Relaxed structures from a DFT study of a neutral Sn atom on Ga's site in clean GaN(10-10)

They can include metastable forms and reference structures, such as a clean host or a free molecule. Learned potentials proposed many of the starting structures, and made any amorphous part.

A slab (Ga79H16N80Sn, net moment 1 μB), relaxed in r2SCAN+rVV10 with the first 48 atoms held:
176
Lattice="12.7076 0 0 0 10.3482 0 0 0 27.5" pbc="T T F"
H 0 4.658 6
H 3.177 4.658 6
H 6.354 4.658 6
H 9.531 4.658 6
H 0 9.832 6
H 3.177 9.832 6
H 6.354 9.832 6
H 9.531 9.832 6
H 0 2.281 6.529
H 3.177 2.281 6.529
H 6.354 2.281 6.529
H 9.531 2.281 6.529
H 0 7.455 6.529
H 3.177 7.455 6.529
H 6.354 7.455 6.529
H 9.531 7.455 6.529
Ga 0 0 7.483
Ga 3.177 0 7.483
Ga 6.354 0 7.483
Ga 9.531 0 7.483
N 0 1.949 7.483
N 3.177 1.949 7.483
N 6.354 1.949 7.483
N 9.531 1.949 7.483
Ga 0 5.174 7.483
Ga 3.177 5.174 7.483
Ga 6.354 5.174 7.483
Ga 9.531 5.174 7.483
N 0 7.123 7.483
N 3.177 7.123 7.483
N 6.354 7.123 7.483
N 9.531 7.123 7.483
Ga 1.589 2.587 8.4
Ga 4.765 2.587 8.4
Ga 7.942 2.587 8.4
Ga 11.119 2.587 8.4
N 1.589 4.536 8.4
N 4.765 4.536 8.4
N 7.942 4.536 8.4
N 11.119 4.536 8.4
Ga 1.589 7.761 8.4
Ga 4.765 7.761 8.4
Ga 7.942 7.761 8.4
Ga 11.119 7.761 8.4
N 1.589 9.71 8.4
N 4.765 9.71 8.4
N 7.942 9.71 8.4
N 11.119 9.71 8.4
N 1.589 1.931 10.218
N 4.765 1.931 10.218
N 7.942 1.931 10.218
N 11.119 1.931 10.219
Ga 1.589 5.148 10.229
Ga 4.765 5.148 10.229
Ga 7.942 5.148 10.229
Ga 11.119 5.147 10.229
N 1.589 7.105 10.217
N 4.765 7.105 10.217
N 7.942 7.105 10.217
N 11.119 7.105 10.217
Ga 1.589 10.322 10.229
Ga 4.765 10.322 10.229
Ga 7.942 10.322 10.229
Ga 11.119 10.322 10.229
Ga 0.001 2.571 11.146
Ga 3.178 2.571 11.147
Ga 6.353 2.571 11.147
Ga 9.529 2.571 11.146
Ga 0 7.746 11.144
Ga 3.177 7.746 11.144
Ga 6.354 7.746 11.144
Ga 9.531 7.746 11.144
N 0 4.518 11.157
N 3.177 4.519 11.157
N 6.354 4.519 11.157
N 9.53 4.518 11.157
N 0 9.693 11.156
N 3.177 9.693 11.157
N 6.354 9.693 11.157
N 9.531 9.693 11.156
N 0.004 1.93 12.981
N 3.179 1.93 12.981
N 6.352 1.93 12.981
N 9.527 1.93 12.981
Ga 0 5.152 12.989
Ga 3.177 5.152 12.989
Ga 6.353 5.152 12.989
Ga 9.53 5.152 12.989
N 0 7.103 12.978
N 3.177 7.104 12.978
N 6.354 7.104 12.978
N 9.53 7.103 12.978
Ga 0 10.327 12.989
Ga 3.177 10.328 12.989
Ga 6.354 10.328 12.989
Ga 9.53 10.327 12.989
Ga 1.594 2.572 13.898
Ga 4.765 2.572 13.898
Ga 7.937 2.572 13.898
Ga 11.119 2.572 13.887
N 1.589 4.518 13.904
N 4.765 4.519 13.905
N 7.942 4.518 13.904
N 11.119 4.519 13.904
Ga 1.588 7.748 13.889
Ga 4.765 7.749 13.888
Ga 7.943 7.748 13.889
Ga 11.119 7.746 13.888
N 1.588 9.694 13.904
N 4.765 9.694 13.904
N 7.942 9.694 13.904
N 11.119 9.692 13.903
N 1.601 1.932 15.743
N 4.765 1.927 15.739
N 7.93 1.932 15.743
N 11.119 1.925 15.726
N 1.587 7.098 15.729
N 4.765 7.102 15.73
N 7.943 7.098 15.729
N 11.119 7.099 15.73
Ga 1.586 5.141 15.751
Ga 4.765 5.147 15.752
Ga 7.945 5.141 15.751
Ga 11.119 5.143 15.753
Ga 1.588 10.325 15.752
Ga 4.765 10.322 15.753
Ga 7.943 10.325 15.752
Ga 11.119 10.317 15.752
Ga 0.001 2.584 16.601
Ga 3.2 2.59 16.646
Ga 6.331 2.59 16.646
Ga 9.53 2.584 16.601
Ga 0 7.761 16.604
Ga 3.175 7.761 16.602
Ga 6.356 7.761 16.602
Ga 9.531 7.761 16.604
N 3.175 9.697 16.65
N 6.356 9.696 16.65
N -0.001 4.522 16.658
N 3.178 4.527 16.655
N 6.353 4.527 16.655
N 9.532 4.522 16.658
N 0.001 9.697 16.656
N 9.53 9.697 16.656
N 3.152 1.901 18.507
N 6.379 1.901 18.507
N 9.547 1.899 18.494
N 12.692 1.899 18.494
N 3.173 7.083 18.496
N 6.358 7.083 18.496
N 9.532 7.077 18.498
N 12.706 7.077 18.498
Ga 3.158 5.133 18.563
Ga 6.373 5.133 18.563
Ga 9.534 5.134 18.585
Ga 12.704 5.134 18.585
Ga 3.16 10.304 18.569
Ga 6.371 10.304 18.569
Ga 9.535 10.304 18.585
Ga 12.704 10.304 18.585
Ga 1.563 2.716 19.125
Ga 7.968 2.716 19.125
Ga 11.119 2.727 19.136
Ga 1.584 7.896 19.136
Ga 4.765 7.896 19.132
Ga 7.946 7.896 19.136
Ga 11.119 7.894 19.137
N 4.765 4.552 19.323
N 1.585 4.509 19.386
N 7.946 4.509 19.386
N 11.119 4.518 19.392
N 1.583 9.685 19.39
N 4.765 9.698 19.362
N 7.947 9.685 19.39
N 11.119 9.684 19.39
Sn 4.765 2.575 19.745

A slab (Ga79H16N80Sn, net moment 1 μB), relaxed in r2SCAN+rVV10 with the first 48 atoms held:
176
Lattice="12.7076 0 0 0 10.3482 0 0 0 27.5" pbc="T T F"
H 0 4.658 6
H 3.177 4.658 6
H 6.354 4.658 6
H 9.531 4.658 6
H 0 9.832 6
H 3.177 9.832 6
H 6.354 9.832 6
H 9.531 9.832 6
H 0 2.281 6.529
H 3.177 2.281 6.529
H 6.354 2.281 6.529
H 9.531 2.281 6.529
H 0 7.455 6.529
H 3.177 7.455 6.529
H 6.354 7.455 6.529
H 9.531 7.455 6.529
Ga 0 0 7.483
Ga 3.177 0 7.483
Ga 6.354 0 7.483
Ga 9.531 0 7.483
N 0 1.949 7.483
N 3.177 1.949 7.483
N 6.354 1.949 7.483
N 9.531 1.949 7.483
Ga 0 5.174 7.483
Ga 3.177 5.174 7.483
Ga 6.354 5.174 7.483
Ga 9.531 5.174 7.483
N 0 7.123 7.483
N 3.177 7.123 7.483
N 6.354 7.123 7.483
N 9.531 7.123 7.483
Ga 1.589 2.587 8.4
Ga 4.765 2.587 8.4
Ga 7.942 2.587 8.4
Ga 11.119 2.587 8.4
N 1.589 4.536 8.4
N 4.765 4.536 8.4
N 7.942 4.536 8.4
N 11.119 4.536 8.4
Ga 1.589 7.761 8.4
Ga 4.765 7.761 8.4
Ga 7.942 7.761 8.4
Ga 11.119 7.761 8.4
N 1.589 9.71 8.4
N 4.765 9.71 8.4
N 7.942 9.71 8.4
N 11.119 9.71 8.4
N 1.588 1.931 10.218
N 4.765 1.931 10.218
N 7.943 1.931 10.219
N 11.119 1.931 10.218
Ga 1.588 5.147 10.229
Ga 4.765 5.148 10.229
Ga 7.943 5.147 10.229
Ga 11.119 5.147 10.229
N 1.589 7.105 10.217
N 4.765 7.105 10.217
N 7.942 7.105 10.217
N 11.119 7.105 10.217
Ga 1.588 10.323 10.229
Ga 4.765 10.323 10.229
Ga 7.943 10.323 10.23
Ga 11.118 10.322 10.23
Ga 0 2.571 11.148
Ga 3.176 2.572 11.146
Ga 6.354 2.571 11.147
Ga 9.532 2.57 11.15
Ga -0.001 7.745 11.144
Ga 3.177 7.746 11.143
Ga 6.354 7.746 11.143
Ga 9.531 7.746 11.144
N 0 4.518 11.155
N 3.177 4.519 11.155
N 6.354 4.518 11.155
N 9.531 4.517 11.155
N 0 9.692 11.157
N 3.177 9.693 11.158
N 6.354 9.693 11.158
N 9.531 9.693 11.161
N 0.002 1.929 12.981
N 3.176 1.931 12.981
N 6.353 1.93 12.983
N 9.533 1.929 12.985
Ga 3.176 5.152 12.988
Ga 6.355 5.152 12.986
Ga 9.532 5.15 12.987
Ga 12.706 5.15 12.988
N -0.001 7.103 12.976
N 3.177 7.105 12.978
N 6.354 7.104 12.976
N 9.53 7.103 12.976
Ga 3.175 10.33 12.988
Ga 6.356 10.329 12.989
Ga 9.532 10.327 12.995
Ga 12.704 10.328 12.989
Ga 1.587 2.574 13.899
Ga 4.763 2.575 13.896
Ga 7.944 2.571 13.895
Ga 11.125 2.57 13.905
N 1.588 4.52 13.9
N 4.767 4.521 13.899
N 7.942 4.518 13.9
N 11.118 4.517 13.9
Ga 1.586 7.745 13.886
Ga 4.766 7.747 13.884
Ga 7.944 7.746 13.886
Ga 11.118 7.746 13.888
N 1.588 9.692 13.905
N 4.764 9.694 13.906
N 7.94 9.693 13.91
N 11.121 9.693 13.912
N 1.594 1.926 15.739
N 4.755 1.934 15.742
N 7.942 1.925 15.741
N 11.133 1.927 15.745
Ga 4.769 5.143 15.747
Ga 7.947 5.14 15.749
N 1.583 7.102 15.728
N 4.771 7.104 15.728
N 7.942 7.1 15.727
N 11.117 7.096 15.725
Ga 1.567 10.328 15.742
Ga 4.776 10.334 15.742
Ga 1.58 5.141 15.751
Ga 11.121 5.135 15.751
Ga 7.946 10.32 15.759
Ga 11.122 10.324 15.764
Ga 3.157 2.613 16.636
Ga 6.35 2.584 16.614
Ga 9.541 2.583 16.615
N 3.179 4.541 16.643
N 6.356 4.52 16.649
N 12.706 4.515 16.644
Ga 3.176 7.735 16.597
Ga 6.359 7.764 16.599
Ga 9.533 7.756 16.603
Ga 12.699 7.762 16.605
N 3.175 9.687 16.641
Ga 0.025 2.577 16.67
N 9.53 4.52 16.651
N 0.004 9.699 16.679
N 6.346 9.704 16.674
N 9.53 9.693 16.662
N 0.031 1.913 18.531
N 6.348 1.907 18.525
N 9.531 1.899 18.508
N 3.173 2.021 18.532
N 3.185 7.088 18.492
N 6.38 7.076 18.485
N 9.529 7.069 18.493
N 12.669 7.054 18.474
Ga 3.155 5.114 18.573
Ga 6.373 5.135 18.567
Ga 9.537 5.122 18.582
Ga 12.705 5.099 18.568
Ga 6.389 10.311 18.598
Ga 9.532 10.308 18.592
Ga 12.667 10.331 18.618
Sn 3.155 10.335 18.68
Ga 7.953 2.721 19.147
Ga 7.959 7.894 19.139
Ga 11.109 7.887 19.138
Ga 11.138 2.703 19.151
Ga 4.786 2.783 19.169
Ga 1.55 7.778 19.153
Ga 4.793 7.822 19.152
N 7.945 4.513 19.383
N 11.114 4.499 19.379
N 1.58 4.574 19.382
N 4.775 4.574 19.383
N 7.955 9.682 19.404
N 11.099 9.674 19.408
N 1.486 9.576 19.482
N 4.851 9.62 19.489
Ga 1.555 2.717 19.612

A slab (Ga79H16N80Sn, net moment 1 μB), relaxed in r2SCAN+rVV10 with the first 48 atoms held:
176
Lattice="12.7076 0 0 0 10.3482 0 0 0 27.5" pbc="T T F"
H 0 4.658 6
H 3.177 4.658 6
H 6.354 4.658 6
H 9.531 4.658 6
H 0 9.832 6
H 3.177 9.832 6
H 6.354 9.832 6
H 9.531 9.832 6
H 0 2.281 6.529
H 3.177 2.281 6.529
H 6.354 2.281 6.529
H 9.531 2.281 6.529
H 0 7.455 6.529
H 3.177 7.455 6.529
H 6.354 7.455 6.529
H 9.531 7.455 6.529
Ga 0 0 7.483
Ga 3.177 0 7.483
Ga 6.354 0 7.483
Ga 9.531 0 7.483
N 0 1.949 7.483
N 3.177 1.949 7.483
N 6.354 1.949 7.483
N 9.531 1.949 7.483
Ga 0 5.174 7.483
Ga 3.177 5.174 7.483
Ga 6.354 5.174 7.483
Ga 9.531 5.174 7.483
N 0 7.123 7.483
N 3.177 7.123 7.483
N 6.354 7.123 7.483
N 9.531 7.123 7.483
Ga 1.589 2.587 8.4
Ga 4.765 2.587 8.4
Ga 7.942 2.587 8.4
Ga 11.119 2.587 8.4
N 1.589 4.536 8.4
N 4.765 4.536 8.4
N 7.942 4.536 8.4
N 11.119 4.536 8.4
Ga 1.589 7.761 8.4
Ga 4.765 7.761 8.4
Ga 7.942 7.761 8.4
Ga 11.119 7.761 8.4
N 1.589 9.71 8.4
N 4.765 9.71 8.4
N 7.942 9.71 8.4
N 11.119 9.71 8.4
N 1.589 1.931 10.218
N 4.766 1.931 10.218
N 7.943 1.931 10.218
N 11.119 1.931 10.218
Ga 1.589 5.148 10.23
Ga 4.766 5.148 10.23
Ga 7.942 5.148 10.23
Ga 11.118 5.148 10.23
N 1.588 7.105 10.217
N 4.765 7.105 10.217
N 7.942 7.105 10.217
N 11.119 7.105 10.218
Ga 1.588 10.322 10.229
Ga 4.766 10.322 10.229
Ga 7.943 10.322 10.229
Ga 11.118 10.322 10.229
Ga 0 2.572 11.145
Ga 3.177 2.572 11.145
Ga 6.354 2.572 11.145
Ga 9.531 2.571 11.146
Ga 0 7.745 11.146
Ga 3.177 7.745 11.145
Ga 6.354 7.744 11.146
Ga 9.53 7.745 11.148
N 0 4.519 11.157
N 3.177 4.519 11.157
N 6.354 4.518 11.157
N 9.531 4.518 11.157
N 0 9.692 11.155
N 3.177 9.692 11.155
N 6.354 9.692 11.155
N 9.531 9.693 11.159
N 0 1.929 12.98
N 3.177 1.93 12.98
N 6.354 1.929 12.98
N 9.531 1.929 12.981
Ga -0.001 5.153 12.989
Ga 3.178 5.154 12.99
Ga 6.355 5.153 12.99
Ga 9.529 5.153 12.991
N 0 7.104 12.98
N 3.178 7.105 12.979
N 6.354 7.103 12.978
N 9.528 7.104 12.981
Ga 3.178 10.327 12.985
Ga 6.358 10.326 12.986
Ga 9.53 10.325 12.992
Ga 12.705 10.326 12.985
Ga 1.588 2.576 13.887
Ga 4.767 2.575 13.889
Ga 7.942 2.573 13.893
Ga 11.119 2.573 13.891
N 1.588 4.52 13.905
N 4.766 4.519 13.905
N 7.942 4.519 13.906
N 11.119 4.518 13.904
Ga 1.591 7.744 13.894
Ga 4.768 7.743 13.895
Ga 7.937 7.744 13.901
Ga 11.117 7.745 13.892
N 1.588 9.693 13.899
N 4.766 9.692 13.898
N 7.941 9.692 13.906
N 11.122 9.692 13.906
N 1.592 1.927 15.736
N 4.762 1.928 15.737
N 7.942 1.921 15.733
N 11.122 1.924 15.735
N 1.591 7.106 15.736
N 4.77 7.099 15.729
N 7.929 7.105 15.739
N 11.117 7.101 15.733
Ga 1.575 10.321 15.734
Ga 4.787 10.321 15.735
Ga 4.774 5.148 15.756
Ga 11.115 5.145 15.753
Ga 1.586 5.152 15.754
Ga 7.939 5.151 15.758
Ga 7.94 10.311 15.758
Ga 11.116 10.315 15.755
Ga 0 2.587 16.608
Ga 3.178 2.616 16.594
Ga 6.358 2.588 16.612
Ga 9.529 2.588 16.607
Ga 3.199 7.721 16.643
Ga -0.001 7.759 16.608
Ga 9.521 7.753 16.613
N 3.178 9.68 16.616
N -0.001 4.521 16.654
N 3.177 4.54 16.66
N 6.355 4.52 16.66
N 9.53 4.523 16.657
Ga 6.332 7.755 16.662
N 0.006 9.701 16.667
N 6.349 9.7 16.666
N 9.533 9.693 16.656
N 0.012 1.904 18.514
N 6.356 1.892 18.503
N 9.532 1.9 18.496
N 3.169 1.976 18.524
N 3.195 7.124 18.517
N 6.351 7.091 18.508
N 9.529 7.073 18.506
N 12.676 7.076 18.497
Ga 9.527 5.131 18.59
Ga 12.687 5.139 18.575
Ga 3.188 5.181 18.594
Ga 6.367 5.165 18.593
Ga 6.384 10.282 18.596
Ga 9.528 10.304 18.583
Ga 12.675 10.304 18.589
Sn 3.212 10.256 18.656
Ga 7.943 2.718 19.14
Ga 11.113 2.716 19.14
Ga 4.802 2.757 19.147
Ga 7.931 7.883 19.149
Ga 11.099 7.9 19.146
Ga 1.564 2.785 19.155
Ga 1.57 7.808 19.166
N 4.771 4.537 19.378
N 7.944 4.506 19.389
N 11.116 4.506 19.387
N 1.584 4.57 19.389
N 7.966 9.679 19.395
N 11.107 9.691 19.399
N 1.496 9.617 19.479
N 4.878 9.641 19.511
Ga 4.813 7.73 19.612

A slab (Ga79H16N80Sn, net moment 1 μB), relaxed in r2SCAN+rVV10 with the first 48 atoms held:
176
Lattice="12.7076 0 0 0 10.3482 0 0 0 27.5" pbc="T T F"
H 0 4.658 6
H 3.177 4.658 6
H 6.354 4.658 6
H 9.531 4.658 6
H 0 9.832 6
H 3.177 9.832 6
H 6.354 9.832 6
H 9.531 9.832 6
H 0 2.281 6.529
H 3.177 2.281 6.529
H 6.354 2.281 6.529
H 9.531 2.281 6.529
H 0 7.455 6.529
H 3.177 7.455 6.529
H 6.354 7.455 6.529
H 9.531 7.455 6.529
Ga 0 0 7.483
Ga 3.177 0 7.483
Ga 6.354 0 7.483
Ga 9.531 0 7.483
N 0 1.949 7.483
N 3.177 1.949 7.483
N 6.354 1.949 7.483
N 9.531 1.949 7.483
Ga 0 5.174 7.483
Ga 3.177 5.174 7.483
Ga 6.354 5.174 7.483
Ga 9.531 5.174 7.483
N 0 7.123 7.483
N 3.177 7.123 7.483
N 6.354 7.123 7.483
N 9.531 7.123 7.483
Ga 1.589 2.587 8.4
Ga 4.765 2.587 8.4
Ga 7.942 2.587 8.4
Ga 11.119 2.587 8.4
N 1.589 4.536 8.4
N 4.765 4.536 8.4
N 7.942 4.536 8.4
N 11.119 4.536 8.4
Ga 1.589 7.761 8.4
Ga 4.765 7.761 8.4
Ga 7.942 7.761 8.4
Ga 11.119 7.761 8.4
N 1.589 9.71 8.4
N 4.765 9.71 8.4
N 7.942 9.71 8.4
N 11.119 9.71 8.4
N 1.588 1.931 10.218
N 4.766 1.931 10.218
N 7.944 1.93 10.216
N 11.117 1.93 10.215
Ga 1.588 5.148 10.23
Ga 4.766 5.148 10.23
Ga 7.944 5.148 10.229
Ga 11.118 5.148 10.23
N 1.589 7.105 10.218
N 4.765 7.106 10.218
N 7.943 7.105 10.217
N 11.119 7.105 10.217
Ga 1.588 10.321 10.23
Ga 4.766 10.322 10.23
Ga 7.944 10.321 10.23
Ga 11.118 10.321 10.23
Ga 3.177 2.571 11.144
Ga 6.358 2.571 11.141
Ga 9.531 2.57 11.148
Ga 12.703 2.571 11.141
Ga -0.001 7.745 11.146
Ga 3.177 7.746 11.146
Ga 6.355 7.745 11.145
Ga 9.531 7.745 11.147
N 0 4.518 11.155
N 3.177 4.518 11.158
N 6.354 4.518 11.156
N 9.53 4.518 11.156
N 0 9.692 11.157
N 3.177 9.694 11.16
N 6.354 9.692 11.158
N 9.531 9.692 11.159
N 3.176 1.933 12.986
N 6.361 1.929 12.974
N 9.53 1.928 12.981
N 12.699 1.927 12.972
Ga 3.177 5.154 12.99
Ga 6.36 5.153 12.987
Ga 9.531 5.151 12.99
Ga 12.702 5.152 12.988
N 0 7.102 12.979
N 3.178 7.104 12.979
N 6.355 7.104 12.979
N 9.53 7.103 12.979
Ga 3.176 10.327 12.993
Ga 6.358 10.325 12.991
Ga 9.532 10.325 12.995
Ga 12.703 10.324 12.991
Ga 1.571 2.578 13.869
Ga 4.778 2.578 13.872
Ga 7.947 2.571 13.899
Ga 11.117 2.57 13.903
N 1.589 4.521 13.906
N 4.768 4.522 13.906
N 7.942 4.517 13.905
N 11.117 4.516 13.901
Ga 1.587 7.746 13.889
Ga 4.767 7.748 13.888
Ga 7.944 7.746 13.895
Ga 11.118 7.745 13.896
N 1.588 9.691 13.902
N 4.767 9.693 13.904
N 7.942 9.692 13.91
N 11.119 9.691 13.909
N 1.515 1.892 15.703
N 4.822 1.903 15.712
N 7.95 1.922 15.74
N 11.114 1.923 15.737
Ga 1.56 5.175 15.749
Ga 4.791 5.174 15.745
N 1.589 7.121 15.736
N 4.77 7.121 15.736
N 7.944 7.096 15.733
N 11.117 7.093 15.73
Ga 7.95 5.141 15.758
Ga 11.116 5.137 15.756
Ga 1.567 10.271 15.762
Ga 4.78 10.282 15.76
Ga 7.949 10.314 15.765
Ga 11.118 10.317 15.767
Ga 6.386 2.587 16.64
Ga 9.538 2.58 16.626
N 12.705 4.518 16.645
Ga 3.178 7.769 16.632
Ga 6.366 7.759 16.622
Ga 9.534 7.754 16.617
Ga 12.695 7.756 16.625
Sn 3.147 2.566 16.729
Ga 12.678 2.582 16.678
N 6.355 4.522 16.659
N 9.53 4.517 16.659
N 3.18 4.612 16.655
N 3.178 9.724 16.683
N 6.363 9.694 16.673
N 9.531 9.69 16.665
N 12.697 9.688 16.673
N 0.022 1.909 18.521
N 6.36 1.904 18.532
N 9.535 1.896 18.515
N 3.189 7.078 18.512
N 6.364 7.072 18.505
N 9.534 7.07 18.504
N 12.697 7.054 18.495
Ga 0.013 5.099 18.589
Ga 6.365 5.129 18.592
Ga 9.541 5.125 18.595
Ga 0.005 10.325 18.623
Ga 6.36 10.303 18.611
Ga 9.539 10.301 18.602
N 3.176 1.884 18.683
Ga 3.164 5.138 18.653
Ga 3.174 10.285 18.679
Ga 1.575 7.855 19.148
Ga 7.952 7.89 19.149
Ga 11.125 7.885 19.147
Ga 7.961 2.716 19.164
Ga 11.14 2.7 19.164
Ga 4.778 7.881 19.159
Ga 4.791 2.709 19.257
N 1.589 4.489 19.348
N 4.779 4.512 19.385
N 7.948 4.51 19.39
N 11.12 4.498 19.382
N 1.576 9.64 19.4
N 4.784 9.668 19.42
N 7.949 9.68 19.397
N 11.121 9.675 19.398
Ga 1.539 2.644 19.654

A slab (Ga79H16N80Sn, net moment 1 μB), relaxed in r2SCAN+rVV10 with the first 48 atoms held:
176
Lattice="12.7076 0 0 0 10.3482 0 0 0 27.5" pbc="T T F"
H 0 4.658 6
H 3.177 4.658 6
H 6.354 4.658 6
H 9.531 4.658 6
H 0 9.832 6
H 3.177 9.832 6
H 6.354 9.832 6
H 9.531 9.832 6
H 0 2.281 6.529
H 3.177 2.281 6.529
H 6.354 2.281 6.529
H 9.531 2.281 6.529
H 0 7.455 6.529
H 3.177 7.455 6.529
H 6.354 7.455 6.529
H 9.531 7.455 6.529
Ga 0 0 7.483
Ga 3.177 0 7.483
Ga 6.354 0 7.483
Ga 9.531 0 7.483
N 0 1.949 7.483
N 3.177 1.949 7.483
N 6.354 1.949 7.483
N 9.531 1.949 7.483
Ga 0 5.174 7.483
Ga 3.177 5.174 7.483
Ga 6.354 5.174 7.483
Ga 9.531 5.174 7.483
N 0 7.123 7.483
N 3.177 7.123 7.483
N 6.354 7.123 7.483
N 9.531 7.123 7.483
Ga 1.589 2.587 8.4
Ga 4.765 2.587 8.4
Ga 7.942 2.587 8.4
Ga 11.119 2.587 8.4
N 1.589 4.536 8.4
N 4.765 4.536 8.4
N 7.942 4.536 8.4
N 11.119 4.536 8.4
Ga 1.589 7.761 8.4
Ga 4.765 7.761 8.4
Ga 7.942 7.761 8.4
Ga 11.119 7.761 8.4
N 1.589 9.71 8.4
N 4.765 9.71 8.4
N 7.942 9.71 8.4
N 11.119 9.71 8.4
N 1.587 1.931 10.218
N 4.765 1.932 10.219
N 7.944 1.931 10.218
N 11.119 1.931 10.218
Ga 1.585 5.147 10.23
Ga 4.765 5.148 10.231
Ga 7.945 5.147 10.23
Ga 11.119 5.147 10.231
N 1.586 7.104 10.217
N 4.765 7.106 10.219
N 7.944 7.104 10.217
N 11.119 7.105 10.217
Ga 1.581 10.323 10.225
Ga 4.765 10.324 10.226
Ga 7.95 10.323 10.225
Ga 11.119 10.322 10.231
Ga 3.174 2.574 11.143
Ga 6.357 2.574 11.143
Ga 3.173 7.743 11.143
Ga 6.357 7.743 11.143
N 3.172 9.691 11.146
N 6.358 9.691 11.146
Ga 9.533 2.572 11.151
Ga 12.706 2.572 11.151
N -0.001 4.519 11.16
N 3.176 4.519 11.158
N 6.355 4.519 11.158
N 9.531 4.519 11.16
Ga 9.533 7.744 11.15
Ga 12.706 7.744 11.15
N -0.001 9.692 11.162
N 9.531 9.692 11.162
N 0 1.928 12.985
N 3.178 1.933 12.984
N 6.353 1.933 12.984
N 9.531 1.928 12.985
Ga 3.166 5.153 12.991
Ga 6.365 5.153 12.991
Ga 9.534 5.151 12.997
Ga 12.704 5.151 12.997
N -0.001 7.104 12.983
N 3.168 7.103 12.978
N 6.363 7.103 12.978
N 9.532 7.104 12.983
Ga 3.148 10.334 12.962
Ga 6.383 10.334 12.962
Ga 9.538 10.326 12.996
Ga 12.7 10.326 12.996
N 4.765 9.666 13.833
Ga 1.583 2.573 13.905
Ga 4.765 2.609 13.873
Ga 7.947 2.573 13.905
Ga 11.119 2.571 13.907
N 1.586 4.517 13.911
N 4.765 4.543 13.909
N 7.944 4.517 13.911
N 11.119 4.517 13.913
Ga 1.583 7.745 13.903
Ga 4.765 7.701 13.882
Ga 7.948 7.745 13.903
Ga 11.119 7.742 13.906
N 1.589 9.695 13.917
N 7.941 9.695 13.917
N 11.119 9.69 13.919
N 1.591 1.927 15.747
N 7.94 1.926 15.746
N 11.119 1.922 15.744
N 4.765 2.019 15.748
N 1.575 7.094 15.738
N 4.765 7.126 15.748
N 7.955 7.094 15.738
N 11.119 7.094 15.742
Ga 1.575 5.14 15.766
Ga 4.765 5.149 15.774
Ga 7.956 5.14 15.766
Ga 11.119 5.138 15.77
Ga 1.538 10.323 15.771
Sn 4.765 10.307 15.795
Ga 7.993 10.323 15.771
Ga 11.119 10.316 15.776
Ga 9.536 2.582 16.642
Ga 12.702 2.582 16.642
Ga 9.538 7.751 16.638
Ga 12.7 7.751 16.638
Ga 3.146 2.624 16.664
Ga 6.385 2.624 16.664
N 3.171 4.548 16.675
N 6.359 4.548 16.675
N 9.533 4.517 16.672
N 12.705 4.517 16.672
Ga 3.149 7.701 16.659
Ga 6.382 7.701 16.659
N 3.086 9.656 16.731
N 6.445 9.656 16.731
N 9.545 9.689 16.686
N 12.694 9.689 16.686
N 0 1.898 18.526
N 3.174 1.904 18.527
N 6.357 1.904 18.527
N 9.531 1.898 18.526
N 3.17 7.073 18.54
N 6.36 7.073 18.539
N 9.532 7.073 18.521
N 12.706 7.073 18.521
Ga 3.174 5.128 18.629
Ga 6.357 5.128 18.629
Ga 9.533 5.127 18.609
Ga 12.706 5.128 18.609
Ga 9.538 10.304 18.627
Ga 12.701 10.304 18.627
Ga 3.15 10.317 18.691
Ga 6.38 10.317 18.691
Ga 1.58 2.708 19.217
Ga 4.765 2.701 19.235
Ga 7.95 2.708 19.217
Ga 11.119 2.71 19.189
Ga 1.578 7.879 19.205
Ga 4.765 7.871 19.208
Ga 7.953 7.878 19.206
Ga 11.119 7.881 19.186
N 1.583 4.51 19.409
N 4.765 4.508 19.404
N 7.947 4.51 19.409
N 11.119 4.509 19.404
N 1.568 9.677 19.449
N 4.765 9.678 19.394
N 7.962 9.677 19.449
N 11.119 9.677 19.421
